Relaxed structures: amorphous SiO2/HfO2 with an oxide layer of 50% B and 50% Ta

Each slab has the added oxide between SiO2 below and HfO2 above. Learned potentials melted, quenched and relaxed it. DFT then relaxed only its middle, for up to 12 steps.

A slab (B4Hf24O112Si24Ta4), relaxed in r2SCAN:
168
Lattice="10.5 0 0 0 10.5 0 0 0 30" pbc="T T F"
O 8.393 4.509 5.496
O 8.244 7.063 5.486
O 7.973 9.884 5.571
O 0.347 5.81 5.707
O 7.394 2.097 5.838
O 5.726 4.216 5.971
O 3.001 4.612 6
Si 9.213 5.822 6.023
O 9.852 1.128 6.175
Si 8.248 0.815 6.347
Si 7.237 3.66 6.275
Si 8.273 8.459 6.328
O 0.649 3.451 6.418
Si 1.443 4.853 6.511
O 4.195 2.248 6.607
Si 4.308 3.884 6.695
O 9.821 8.393 6.764
Si 0.405 1.994 7.055
O 1.873 1.411 7.305
O 9.158 5.789 7.649
O 1.326 9.439 7.574
Si 3.43 1.327 7.695
O 7.431 8.527 7.743
O 3.8 10.243 7.8
O 7.784 0.582 7.901
O 7.485 3.846 7.888
O 1.698 5.361 8.041
Si 0.031 8.687 8.167
O 4.382 4.26 8.299
O 3.086 7.684 8.362
Si 2.68 9.255 8.422
O 10.147 2.132 8.45
Si 8.338 4.94 8.746
Si 7.905 9.722 8.782
Si 1.965 6.646 8.98
O 0.535 7.417 9.037
O 9.495 9.501 9.111
O 3.798 1.893 9.167
O 7.352 5.964 9.467
Si 3.916 3.452 9.717
O 9.363 4.208 9.757
Si 9.76 2.639 9.934
O 2.248 9.602 9.947
O 7.086 9.904 10.111
O 8.421 1.942 10.539
O 2.462 3.35 10.501
O 2.15 6.319 10.566
O 5.839 7.734 10.659
O 4.594 10.171 10.713
O 0.468 2.227 10.937
O 4.817 4.123 10.917
Si 7.081 6.707 10.852
B 1.832 2.21 10.982
Si 5.912 9.307 11.011
Si 3.065 10.116 11.241
O 8.352 7.59 11.334
O 2.484 1.109 11.562
B 9.629 7.26 11.587
O 0.209 8.127 11.652
B 7.858 2.072 11.773
O 10.136 5.958 11.762
Si 1.097 6.714 11.765
O 6.729 5.593 11.94
O 6.609 1.516 11.991
Si 5.247 5.022 12.234
O 3.119 8.912 12.38
O 4.337 6.352 12.513
O 6.207 9.493 12.597
O 8.474 2.702 12.808
Si 6.195 0.508 13.181
O 1.905 6.717 13.151
Si 3.345 7.465 13.151
O 5.459 4.169 13.588
O 4.721 0.872 13.738
O 7.332 0.556 14.34
Hf 8.615 2.481 14.736
O 3.755 7.749 14.681
O 9.89 0.819 14.837
O 2.329 0.672 14.982
O 7.757 8.345 14.976
Si 3.957 0.705 15.16
O 9.974 3.757 15.213
Si 5.865 4.468 15.15
O 6.755 5.833 15.388
O 6.923 3.279 15.622
Ta 8.443 9.982 15.638
B 4.395 8.438 15.653
O 4.397 9.774 15.777
O 4.506 4.605 15.958
Ta 0.843 0.494 16.135
O 10.219 9.283 16.105
O 4.337 1.819 16.202
O 1.915 3.9 16.509
Ta 6.946 7.368 16.48
O 0.165 6.326 16.576
O 5.139 7.771 16.611
O 8.218 1.204 16.651
Ta 0.188 4.487 16.846
Hf 3.668 3.363 17.276
O 7.698 9.279 17.262
O 0.541 1.731 17.452
Hf 0.71 7.955 17.647
O 1.521 9.919 17.577
O 8.96 3.909 17.651
Hf 7.307 2.667 17.826
O 5.568 3.579 18.065
O 7.422 6.747 18.128
O 2.407 7.459 18.454
O 6.356 0.851 18.681
O 3.193 1.565 18.767
O 0.602 4.533 18.81
O 9.735 8.152 18.834
Hf 8.27 10.393 19.037
O 3.407 4.359 19.1
Hf 1.343 0.773 19.334
O 8.527 1.967 19.331
O 7.385 4.46 19.579
Hf 4.734 0.779 19.814
Hf 9.293 3.854 19.819
Hf 5.427 4.508 19.889
Hf 8.292 7.184 19.998
O 10.115 10.437 20.082
Hf 3.306 7.959 20.174
O 7.594 9.139 20.241
O 2.27 9.773 20.165
Hf 1.924 4.512 20.362
O 4.773 6.353 20.386
O 0.727 2.629 20.541
O 5.092 2.618 20.513
O 9.66 5.773 20.558
O 4.82 9.442 20.57
O 1.832 6.423 20.936
O 7.07 6.784 21.575
O 9.328 7.951 21.746
O 8.774 3.737 21.867
O 3.609 4.328 22.044
Hf 10.034 9.858 22.118
O 3.626 0.949 22.204
O 6.24 0.947 22.153
O 8.947 1.051 22.182
O 6.137 4.394 22.163
O 3.676 7.798 22.168
O 0.855 4.421 22.387
Hf 0.185 6.417 22.37
Hf 5.117 2.675 22.54
Hf 10.284 2.619 22.647
Hf 5.223 6.208 22.57
O 0.927 0.762 22.711
O 0.949 8.366 22.917
Hf 5.024 9.888 22.883
Hf 7.798 7.63 23.241
O 5.822 8.156 23.372
Hf 7.709 4.322 23.565
O 9.101 6.054 23.577
Hf 7.577 1.008 23.718
Hf 2.403 4.424 23.689
O 8.537 9.529 23.68
Hf 2.643 7.771 23.826
Hf 2.502 1.144 23.851
O 6.471 2.761 24.048
O 3.75 2.745 24.08
O 3.828 6.036 24.089
O 6.671 5.996 24.067
O 1.373 6.179 24.131
O 8.946 2.678 24.199
O 1.272 2.754 24.252
O 3.204 9.726 24.275
O 5.96 0.065 24.457

A slab (B4Hf24O112Si24Ta4), relaxed in r2SCAN:
168
Lattice="10.5 0 0 0 10.5 0 0 0 29" pbc="T T F"
O 4.413 2.258 5.139
O 3.94 5.146 5.189
O 2.058 3.404 5.328
O 4.41 7.723 5.443
O 5.436 10.142 5.53
O 2.868 0.084 5.6
O 1.858 6.798 5.598
O 9.622 7.086 5.647
Si 3.628 3.621 5.673
O 0.536 1.276 5.836
O 7.02 7.79 5.805
Si 4.308 0.776 5.888
Si 3.434 6.524 5.925
O 0.703 9.109 6.017
Si 5.616 8.594 6.094
O 10.113 3.799 6.168
Si 0.883 2.815 6.257
O 7.891 5.193 6.278
Si 0.564 7.515 6.275
Si 1.424 10.497 6.336
Si 8.194 6.815 6.399
Si 8.693 3.921 6.942
O 8.135 2.381 6.99
O 3.928 3.719 7.262
O 4.317 1.161 7.479
O 3.536 6.479 7.535
O 5.439 8.671 7.711
O 1.507 2.741 7.773
O 0.491 7.145 7.871
O 1.609 0.13 7.958
O 6.822 0.281 8.007
O 8.406 7.182 7.979
Si 4.563 2.6 8.216
Si 7.302 1.797 8.274
O 6.127 2.892 8.314
O 8.848 4.271 8.502
Si 1.221 1.483 8.76
Si 9.74 7.282 8.918
Si 6.03 9.64 8.861
Si 3.972 6.354 9.067
O 10.189 1.379 9.258
O 5.488 5.779 9.266
O 7.862 1.828 9.8
O 4.153 2.602 9.776
O 7.041 8.847 9.825
O 4.807 10.182 9.766
O 2.946 5.384 9.871
O 3.946 7.735 9.917
Si 8.866 4.672 10.039
O 9.58 6.106 10.033
O 9.934 8.552 9.951
O 1.945 1.478 10.187
Si 9.319 2.021 10.472
O 7.37 4.507 10.643
O 9.794 3.558 10.723
Si 6.097 5.485 10.757
Si 4.269 9.034 10.791
Si 3.152 2.17 10.963
Si 3.206 4.999 11.435
O 6.791 6.761 11.439
Si 6.927 8.343 11.366
O 2.936 9.46 11.544
Si 9.889 8.629 11.607
O 2.691 3.506 11.723
O 4.827 5.05 11.681
O 5.483 8.896 11.898
O 9.293 1.504 11.996
O 8.306 8.756 12.089
O 3.591 1.161 12.156
O 0.088 7.308 12.206
O 0.083 9.888 12.324
O 2.359 5.967 12.392
B 3.08 10.433 12.491
Si 0.963 6.327 13.116
O 0.071 5.033 13.489
Ta 10.035 0.812 13.597
O 2.778 10.084 13.752
O 0.701 2.084 14.262
O 8.713 3.947 14.532
O 1.406 7.077 14.496
B 9.961 4.45 14.561
O 8.6 1.107 14.729
O 0.669 10.003 14.847
B 2.011 10.448 14.791
O 6.075 3.451 15.04
O 9.327 7.434 15.066
O 3.184 3.643 15.299
O 2.502 0.844 15.702
Hf 7.77 2.686 15.727
O 6.253 7.705 15.682
O 0.155 4.329 15.782
Ta 0.737 8.098 15.9
B 5.924 9.029 15.888
O 7.14 9.778 15.927
Hf 1.613 2.764 16.079
Ta 4.724 3.418 16.336
Ta 8.11 7.961 16.308
O 2.315 8.894 16.412
O 4.902 9.686 16.468
O 9.7 9.118 16.833
O 6.11 2.028 17.105
O 8.421 3.672 17.402
O 4.791 4.954 17.374
O 0.726 6.851 17.434
O 3.589 2.206 17.46
Hf 2.977 0.002 17.583
O 8.473 6.506 17.554
O 1.065 1.319 17.739
Hf 6.478 0.073 17.828
O 1.338 3.927 17.833
Hf 10.041 4.926 17.831
O 8.421 1.02 17.902
O 7.351 8.773 18.29
Hf 10.143 10.385 18.444
O 4.656 0.109 18.697
O 1.626 9.419 18.755
Hf 8.073 2.609 19.271
Hf 4.677 5.262 19.349
Hf 4.668 2.102 19.41
Hf 1.335 2.64 19.425
O 6.132 3.63 19.429
O 9.885 3.658 19.435
Hf 8.19 7.388 19.437
Hf 1.18 7.565 19.388
O 3.373 3.738 19.642
O 9.818 8.745 19.55
O 10.01 6.245 19.739
O 6.611 1.118 19.794
O 2.929 6.46 19.763
O 2.781 1.218 19.86
O 10.044 1.21 19.928
O 6.453 6.335 19.861
O 8.203 2.35 21.512
O 1.201 2.352 21.514
O 4.703 2.35 21.512
O 1.202 7.603 21.521
O 4.701 7.601 21.516
O 8.207 7.6 21.519
O 1.204 5.077 21.714
O 4.703 5.076 21.712
O 8.206 5.075 21.712
O 1.204 10.325 21.711
O 4.705 10.324 21.709
O 8.208 10.323 21.711
Hf 2.954 0.939 21.997
Hf 6.457 0.938 21.996
Hf 9.955 0.939 21.998
Hf 2.953 6.191 22.005
Hf 6.455 6.188 22.003
Hf 9.954 6.191 22.006
Hf 1.203 3.603 23.1
Hf 4.703 3.601 23.098
Hf 8.204 3.601 23.098
Hf 1.204 8.855 23.104
Hf 4.705 8.854 23.1
Hf 8.206 8.853 23.102
O 2.956 2.308 23.468
O 6.454 2.309 23.466
O 9.951 2.307 23.471
O 2.953 4.749 23.527
O 6.454 4.749 23.526
O 9.954 4.748 23.528
O 2.959 7.56 23.476
O 6.452 7.561 23.471
O 9.952 7.558 23.48
O 2.953 10.001 23.524
O 6.456 10.001 23.523
O 9.957 10 23.527

A slab (B4Hf24O112Si24Ta4), relaxed in r2SCAN:
168
Lattice="10.5 0 0 0 10.5 0 0 0 29" pbc="T T F"
O 0.461 9.756 5.075
O 0.655 1.933 5.18
O 9.621 7.134 5.27
O 3.019 0.403 5.507
O 9.746 4.379 5.574
Si 1.363 0.512 5.684
Si 9.87 8.713 5.768
O 8.379 9.39 5.758
Si 10.28 2.947 6.165
Si 9.252 5.818 6.218
O 5.738 10.232 6.187
O 7.651 5.815 6.623
O 3.642 8.702 6.625
Si 4.124 10.233 6.565
O 8.962 2.128 6.703
O 4.944 6.432 6.701
Si 7.14 9.61 6.815
O 2.16 6.698 7.164
O 0.056 8.493 7.221
O 1.25 0.537 7.3
Si 3.674 7.267 7.336
Si 6.43 6.566 7.415
O 0.745 3.134 7.48
O 6.796 8.162 7.479
O 10.139 5.967 7.574
Si 0.728 7.141 7.816
O 7.773 0.113 7.928
O 4.055 0.388 8.058
Si 8.644 1.46 8.155
Si 0.999 1.764 8.337
O 7.562 2.467 8.899
O 6.143 5.999 8.937
O 3.961 7.389 8.931
O 10.043 1.372 9.002
O 2.272 1.957 9.295
Si 3.669 1.113 9.422
O 1.053 7.298 9.354
O 4.92 2.074 9.775
Si 5.075 6.744 9.979
Si 6.522 2.115 10.101
O 3.341 10.422 10.456
O 6.981 0.622 10.555
Si 0.899 7.228 10.925
O 5.799 7.899 10.903
O 4.421 5.769 11.108
O 9.821 7.274 11.251
O 6.698 3.084 11.379
O 1.632 8.547 11.476
O 1.41 5.843 11.584
Si 2.439 9.925 11.685
O 9.334 0.944 11.825
Si 7.822 0.342 11.9
O 7.86 9.23 12.001
O 1.425 0.598 12.132
O 0.496 3.097 12.075
Si 6.798 8.02 12.173
O 7.59 6.587 12.313
Si 0.177 1.559 12.485
O 2.821 4.138 12.501
Si 1.194 4.516 12.575
Si 4.027 5.205 12.605
Si 9.188 6.613 12.564
O 3.514 9.536 12.809
O 9.96 5.253 13.023
O 7.029 1.066 13.119
Ta 6.593 2.971 13.332
O 5.277 4.402 13.269
O 3.566 6.455 13.617
O 6.184 8.318 13.666
O 8.169 3.71 13.803
O 9.423 7.587 13.838
O 10.432 1.568 14.114
B 3.604 9.675 14.148
O 1.194 4.427 14.317
B 2.956 7.376 14.406
O 3.703 0.456 14.618
O 1.615 7.301 14.82
O 3.598 8.525 14.897
O 0.07 9.776 14.876
B 10.094 0.58 15.028
Hf 9.626 4.363 15.032
O 6.272 2.493 15.19
O 2.793 2.497 15.315
B 2.841 1.126 15.431
Ta 10.406 7.934 15.402
Ta 6.599 8.528 15.515
Si 1.802 3.697 15.677
O 8.432 8.681 16.043
O 9.283 0.866 16.065
O 9.688 6.115 16.086
O 2.051 0.466 16.306
O 0.355 3.398 16.344
O 5.897 10.041 16.261
O 5.857 7.106 16.353
Si 6.719 3.229 16.534
O 8.161 4.079 16.53
O 2.549 4.778 16.639
O 5.587 4.307 16.87
O 0.208 8.505 17.361
Hf 9.344 10.048 17.584
O 6.872 2.095 17.754
O 3.984 9.489 18.047
O 3.921 1.529 18.064
Hf 8.998 5.455 18.144
Hf 5.708 5.854 18.057
O 3.773 6.795 18.055
O 7.581 6.953 18.136
Hf 2.341 0.154 18.221
Hf 5.63 0.21 18.185
O 0.342 0.782 18.347
O 0.577 6.019 18.335
Ta 2.439 5.388 18.437
O 7.515 9.958 18.358
O 9.464 3.689 19.049
O 7.158 4.619 19.045
O 4.21 4.576 19.099
O 1.902 3.704 19.254
Hf 0.422 7.774 19.518
O 2.015 9.069 19.54
Hf 0.32 2.342 19.588
Hf 3.826 2.722 19.636
Hf 7.553 2.772 19.593
Hf 3.944 8.142 19.604
O 9.398 9.065 19.571
Hf 7.476 8.266 19.659
O 5.662 9.347 19.813
O 5.697 1.719 20.019
O 5.652 6.823 20.005
O 2.237 1.358 20.063
O 9.052 1.463 20.145
O 2.269 6.59 20.105
O 9.208 6.554 20.055
O 0.425 2.611 21.727
O 3.922 2.612 21.724
O 7.423 2.613 21.725
O 0.427 7.864 21.721
O 3.925 7.862 21.722
O 7.427 7.864 21.721
O 0.424 0.084 21.921
O 3.924 0.085 21.917
O 7.426 0.087 21.919
O 0.421 5.335 21.921
O 3.925 5.336 21.92
O 7.422 5.335 21.919
Hf 2.174 1.199 22.209
Hf 5.675 1.2 22.206
Hf 9.176 1.201 22.21
Hf 2.173 6.449 22.205
Hf 9.172 6.449 22.207
Hf 5.674 6.451 22.206
Hf 0.423 3.863 23.311
Hf 3.923 3.863 23.309
Hf 7.421 3.863 23.309
Hf 0.424 9.111 23.308
Hf 3.924 9.113 23.307
Hf 7.425 9.114 23.307
O 2.174 2.567 23.681
O 5.673 2.567 23.679
O 9.175 2.568 23.682
O 2.173 5.009 23.732
O 5.673 5.009 23.734
O 9.17 5.009 23.735
O 2.173 7.818 23.676
O 5.676 7.819 23.677
O 9.174 7.818 23.678
O 2.175 10.259 23.734
O 5.673 10.259 23.731
O 9.173 10.26 23.736

A slab (B4Hf24O112Si24Ta4), relaxed in r2SCAN:
168
Lattice="10.5 0 0 0 10.5 0 0 0 29" pbc="T T F"
O 3.448 8.718 5.069
O 0.634 7.739 5.223
O 6.03 9.548 5.198
O 8.596 8.468 5.557
O 4.009 0.845 5.665
O 7.993 0.663 5.83
Si 2.166 7.961 5.794
Si 4.506 9.771 5.78
O 9.42 3.087 5.948
O 9.349 5.873 6.04
O 2.666 6.396 6.021
Si 7.485 9.611 5.971
O 3.148 3.468 6.132
Si 9.773 7.464 6.113
O 10.472 0.589 6.214
Si 9.185 1.55 6.508
Si 3.411 1.947 6.727
Si 2.521 4.906 6.729
Si 9.834 4.478 6.754
O 0.948 4.583 6.902
O 1.863 9.152 6.909
Si 1.078 0.036 7.27
O 2.069 1.305 7.386
O 4.611 9.432 7.377
O 7.209 9.273 7.534
O 10.144 7.732 7.69
O 4.399 2.02 8.025
O 8.902 1.745 8.108
O 3.348 5.159 8.086
O 9.188 4.302 8.242
Si 5.838 8.989 8.332
O 0.243 10.16 8.61
O 5.655 7.423 8.72
Si 0.637 8.464 8.741
O 2.142 7.663 8.8
Si 9.236 2.96 9.123
Si 2.729 6.182 9.245
O 0.27 2.812 9.576
O 5.883 9.885 9.637
Si 3.959 1.811 9.675
O 1.378 5.543 9.859
O 2.88 2.971 10.162
Si 5.55 6.629 10.167
O 0.038 8.187 10.18
O 3.192 0.475 10.336
O 8.196 3.245 10.327
O 6.689 5.466 10.299
O 3.98 6.206 10.272
O 5.39 1.744 10.506
Si 1.338 2.871 10.773
Si 6.032 0.301 10.946
O 9.365 5.541 10.881
Si 7.957 4.714 11.019
Si 0.456 5.551 11.195
O 7.585 0.199 11.459
O 5.744 7.556 11.469
O 1.128 1.475 11.551
Si 0.444 8.393 11.715
Si 2.349 0.423 11.789
O 0.926 4.096 11.803
O 1.708 9.407 11.959
O 0.814 6.842 12.145
O 5.164 10.044 12.112
O 9.575 8.922 12.334
O 7.698 4.497 12.596
Si 5.634 8.599 12.673
Si 8.279 9.823 12.671
O 3.045 1.009 13.142
O 7.135 8.771 13.24
O 4.516 8.092 13.783
O 8.735 0.22 13.893
O 2.913 4.412 13.959
O 5.334 2.285 14.091
Si 8.408 4.555 14.059
O 9.512 3.321 14.191
O 9.119 5.945 14.361
Hf 3.397 2.524 14.505
B 1.967 5.152 14.54
O 1.116 2.213 14.64
B 0.281 3.313 14.622
O 1.912 6.547 14.732
O 7.223 4.222 15.129
O 0.824 4.553 15.079
Ta 3.312 7.94 15.197
O 1.9 9.326 15.163
Ta 6.26 2.678 15.663
Hf 8.384 10.033 15.721
O 9.575 8.403 15.809
Ta 1.29 0.508 15.865
O 7.584 1.501 15.922
Hf 10.29 6.606 15.872
O 6.517 9.443 15.937
O 4.4 3.638 16.114
O 9.948 0.995 16.185
O 2.834 1.412 16.291
O 3.995 6.673 16.413
O 5.196 0.929 16.465
O 4.19 9.168 16.464
B 5.489 10.039 16.614
O 9.288 5.373 17.146
O 1.102 6.756 17.436
O 0.943 10.391 17.673
O 0.742 2.581 17.797
O 6.081 3.103 17.797
Hf 4.713 4.846 17.77
O 8.576 10.275 17.846
O 6.105 6.424 17.871
O 8.785 3.118 17.989
B 8.958 4.521 18.081
Hf 4.614 7.919 18.143
O 5.621 9.873 18.148
Ta 9.744 1.365 18.165
Hf 4.495 1.578 18.248
O 3.547 3.377 18.659
O 3.584 6.098 18.865
O 2.949 8.505 19.039
O 8.421 4.891 19.329
Hf 1.66 6.615 19.262
O 2.946 0.998 19.351
Hf 1.764 2.912 19.415
Hf 7.283 9.933 19.412
Hf 7.192 3.054 19.506
Hf 7.203 6.579 19.537
O 8.239 8.22 19.482
Hf 1.657 9.895 19.481
O 8.322 1.308 19.657
O 5.758 1.424 19.849
O 0.919 4.737 19.814
O 0.384 1.207 19.884
O 5.864 4.688 19.891
O 5.71 8.102 19.93
O 0.555 8.243 19.966
O 1.697 2.996 21.573
O 6.947 2.986 21.574
O 1.699 6.484 21.568
O 6.948 6.488 21.571
O 1.699 9.987 21.572
O 6.949 9.982 21.573
O 4.421 2.985 21.767
O 9.669 2.99 21.765
O 4.423 6.485 21.764
O 9.672 6.488 21.761
O 4.423 9.984 21.764
O 9.674 9.991 21.767
Hf 0.287 1.241 22.057
Hf 5.538 1.235 22.058
Hf 0.29 4.739 22.055
Hf 5.538 4.737 22.057
Hf 0.29 8.237 22.052
Hf 5.541 8.235 22.057
Hf 2.953 2.987 23.156
Hf 8.203 2.987 23.157
Hf 2.954 6.485 23.153
Hf 8.206 6.486 23.154
Hf 2.954 9.984 23.155
Hf 8.204 9.985 23.156
O 1.66 1.242 23.526
O 6.91 1.236 23.527
O 1.662 4.743 23.53
O 6.913 4.739 23.527
O 1.662 8.236 23.524
O 6.913 8.237 23.531
O 4.101 1.234 23.58
O 9.351 1.238 23.582
O 4.103 4.735 23.581
O 9.354 4.737 23.58
O 4.103 8.235 23.581
O 9.354 8.236 23.577

A slab (B4Hf24O112Si24Ta4), relaxed in r2SCAN:
168
Lattice="10.5 0 0 0 10.5 0 0 0 29" pbc="T T F"
O 6.463 9.793 5.2
O 0.962 0.732 5.253
O 8.982 10.395 5.261
O 8.366 7.775 5.438
O 3.79 0.089 5.481
O 9.45 2.54 5.501
O 7.145 3.904 5.58
O 9.337 5.275 5.811
Si 7.912 9.303 5.779
Si 9.97 1.032 5.861
O 4.889 5.607 5.884
O 4.597 8.189 5.928
Si 5.062 9.721 6.038
Si 2.286 0.317 6.117
O 4.737 3.018 6.124
Si 8.681 3.822 6.148
Si 5.747 4.28 6.315
Si 9.066 6.73 6.492
Si 4.341 6.861 6.789
O 0.046 7.358 6.822
O 1.889 9.407 6.829
O 2.49 1.681 6.991
O 2.732 6.909 7.134
Si 3.699 2.698 7.313
Si 1.471 7.931 7.386
O 7.829 9.237 7.412
O 9.979 0.842 7.477
O 5.452 10.163 7.577
O 8.748 3.639 7.768
O 8.011 6.479 7.752
O 3.157 4.156 7.854
O 6.177 4.528 7.866
O 5.326 6.929 8.098
O 4.516 2.015 8.532
O 0.675 4.201 8.492
Si 6.609 5.971 8.473
Si 6.807 9.943 8.467
O 7.752 0.705 8.939
Si 9.386 0.837 8.991
Si 9.728 3.755 9.039
O 1.245 8.118 8.967
Si 2.137 4.112 9.112
O 9.721 2.272 9.709
O 2.299 2.647 9.775
O 6.441 9.166 9.843
O 10.123 10.13 9.806
Si 3.696 1.862 9.94
O 9.4 4.965 10.065
O 6.69 5.81 10.055
Si 0.443 8.773 10.203
O 3.311 0.344 10.26
O 2.349 5.196 10.296
O 9.8 7.677 10.661
O 4.533 2.603 11.114
Si 9.608 6.141 11.188
O 1.637 9.078 11.294
O 7.04 3.436 11.367
Si 6.012 9.586 11.364
O 6.256 0.714 11.456
Si 6.948 5.085 11.473
O 4.467 9.075 11.635
Si 3.035 9.903 11.565
Si 5.951 2.276 11.808
Si 1.845 5.12 11.845
O 0.473 5.94 12.03
O 8.251 5.888 12.064
O 1.57 3.589 12.305
O 5.66 5.31 12.429
O 6.906 8.858 12.507
O 2.992 5.744 12.786
O 2.935 0.217 12.936
B 0.524 2.956 12.947
O 9.844 3.645 13.097
O 5.801 2.38 13.426
O 0.701 1.754 13.505
Ta 4.578 6.067 13.787
B 8.821 3.35 13.931
O 8.328 2.09 14.112
O 6.103 7.079 14.289
O 6.715 0.109 14.402
Hf 2.299 1.254 14.533
Si 6.793 1.704 14.509
O 3.558 7.606 14.538
Ta 6.984 8.748 14.464
O 8.189 4.367 14.603
O 3.194 2.922 14.993
O 8.771 8.503 15.086
O 4.329 4.947 15.254
B 3.199 4.15 15.524
O 0.965 8.462 15.736
O 3.253 10.247 15.66
B 8.449 4.944 15.802
Ta 2.832 8.521 15.942
O 6.372 2.083 16.015
O 1.157 1.315 16.206
O 6.104 8.82 16.185
O 2.185 4.693 16.269
O 9.707 5.135 16.292
O 7.354 5.294 16.551
Ta 9.794 8.502 16.693
Hf 0.768 5.127 17.551
O 3.13 7.71 17.62
O 9.819 10.165 17.62
O 8.199 7.987 17.679
O 4.768 0.005 17.919
Hf 5.944 1.714 17.86
O 4.789 3.515 17.863
O 0.009 7.082 17.859
Hf 0.779 1.234 18.027
O 0.05 3.32 18.103
Hf 6.297 4.965 18.108
Hf 6.172 8.867 18.147
O 5.524 6.854 18.233
O 7.247 0.227 18.347
O 7.334 3.047 18.566
O 1.846 10.099 18.595
O 2.457 5.231 18.988
O 2.365 1.997 19.121
Hf 3.809 6.846 19.304
Hf 3.497 0.116 19.43
Hf 3.558 3.55 19.446
Hf 9.04 3.58 19.439
O 7.772 5.365 19.392
Hf 8.954 7.039 19.414
Hf 8.762 10.168 19.51
O 9.776 1.567 19.802
O 10.204 5.281 19.85
O 4.556 8.749 19.841
O 4.851 1.781 19.898
O 4.89 5.14 19.948
O 7.457 8.605 19.861
O 10.086 8.7 19.974
O 8.903 3.464 21.547
O 8.905 6.962 21.544
O 8.902 10.469 21.547
O 3.65 3.452 21.568
O 3.652 6.95 21.56
O 3.65 10.463 21.561
O 6.176 6.961 21.741
O 6.173 10.464 21.744
O 0.928 3.463 21.759
O 6.175 3.462 21.75
O 0.931 6.965 21.751
O 0.927 10.465 21.756
Hf 5.055 1.712 22.046
Hf 10.312 1.715 22.038
Hf 5.058 5.211 22.045
Hf 10.313 5.215 22.035
Hf 5.06 8.711 22.038
Hf 10.315 8.714 22.036
Hf 7.647 3.465 23.132
Hf 2.395 6.96 23.145
Hf 7.646 6.964 23.127
Hf 2.395 10.46 23.147
Hf 7.643 10.465 23.129
Hf 2.393 3.459 23.152
O 3.686 1.705 23.525
O 8.934 1.718 23.504
O 3.685 5.209 23.52
O 8.935 5.218 23.499
O 3.687 8.706 23.508
O 8.934 8.715 23.497
O 1.243 1.712 23.576
O 6.495 1.714 23.566
O 1.242 5.215 23.572
O 6.495 5.218 23.566
O 1.244 8.712 23.573
O 6.495 8.714 23.559
